Relaxed structures from a DFT study of Pd7P3 (R-3)

They can include metastable forms and reference structures, such as a clean host or a free molecule. Learned potentials proposed many of the starting structures, and made any amorphous part.

A crystal (Pd7P3), relaxed in rev-vdW-DF2:
{"group": "R-3", "cell": {"a": 12.015, "c": 7.122}, "sites": [["P", "18f", 0.0093, 0.8167, 0.2144], ["Pd", "6c", 0, 0, 0.302], ["Pd", "18f", 0.0294, 0.7924, 0.8777], ["Pd", "18f", 0.0723, 0.4983, 0.1532]]}
